Relaxed structures from a DFT study of gaseous nBuOH; name: 1-butanol

They can include metastable forms and fragments. An ion may have rearranged or come apart. Learned potentials proposed many of the starting structures.

The neutral form of the molecule with SMILES CCCCO (4 C, 10 H and 1 O atoms, singlet), relaxed in ωB97X-D3(BJ):
15
pbc="F F F"
C -2.16 -0.091 0.081
C -0.75 0.449 -0.147
C 0.336 -0.489 0.384
C 1.749 0.021 0.154
O 1.989 0.086 -1.25
H -2.3 -1.061 -0.425
H -2.925 0.6 -0.306
H -2.362 -0.247 1.154
H -0.645 1.435 0.341
H -0.581 0.619 -1.223
H 0.197 -0.646 1.468
H 0.239 -1.48 -0.093
H 2.475 -0.659 0.64
H 1.866 1.021 0.615
H 2.872 0.441 -1.393

The cation of the molecule with SMILES CCCCO (4 C, 10 H and 1 O atoms, charge +1, doublet), relaxed in ωB97X-D3(BJ):
15
pbc="F F F"
C -2.129 -0.168 -0.101
C -0.777 0.414 0.112
C 0.313 -0.365 0.801
C 1.676 0.036 0.27
O 1.507 -0.031 -1.237
H -2.085 -1.226 -0.406
H -2.708 0.402 -0.842
H -2.707 -0.131 0.845
H -0.689 1.511 0.133
H 0.551 0.249 -1.393
H 0.314 -0.172 1.892
H 0.162 -1.45 0.675
H 2.49 -0.663 0.496
H 1.953 1.073 0.507
H 2.128 0.519 -1.752

The neutral form of the molecule with SMILES CCC[CH]O (4 C, 9 H and 1 O atoms, doublet), relaxed in ωB97X-D3(BJ):
14
pbc="F F F"
C -1.992 0.133 -0.365
C -0.486 0.029 -0.593
C 0.326 0.209 0.704
C 1.801 0.089 0.528
O 2.239 -1.184 0.24
H -2.266 1.115 0.055
H -2.553 0.001 -1.304
H -2.339 -0.638 0.344
H -0.236 -0.951 -1.033
H -0.163 0.789 -1.328
H 0.104 1.198 1.141
H -0.008 -0.544 1.441
H 2.388 0.915 0.104
H 3.186 -1.162 0.066

The anion of the molecule with SMILES CCC[CH]O (4 C, 9 H and 1 O atoms, charge -1, singlet), relaxed in ωB97X-D3(BJ):
14
pbc="F F F"
C -1.985 0.097 0.267
C -0.643 -0.01 -0.463
C 0.57 0.386 0.388
C 1.915 0.251 -0.312
O 2.252 -1.212 -0.289
H -2.165 1.13 0.617
H -2.838 -0.188 -0.377
H -2.007 -0.555 1.158
H -0.494 -1.048 -0.813
H -0.647 0.621 -1.37
H 0.448 1.446 0.695
H 0.516 -0.221 1.333
H 2.664 0.713 0.373
H 2.412 -1.411 -1.21
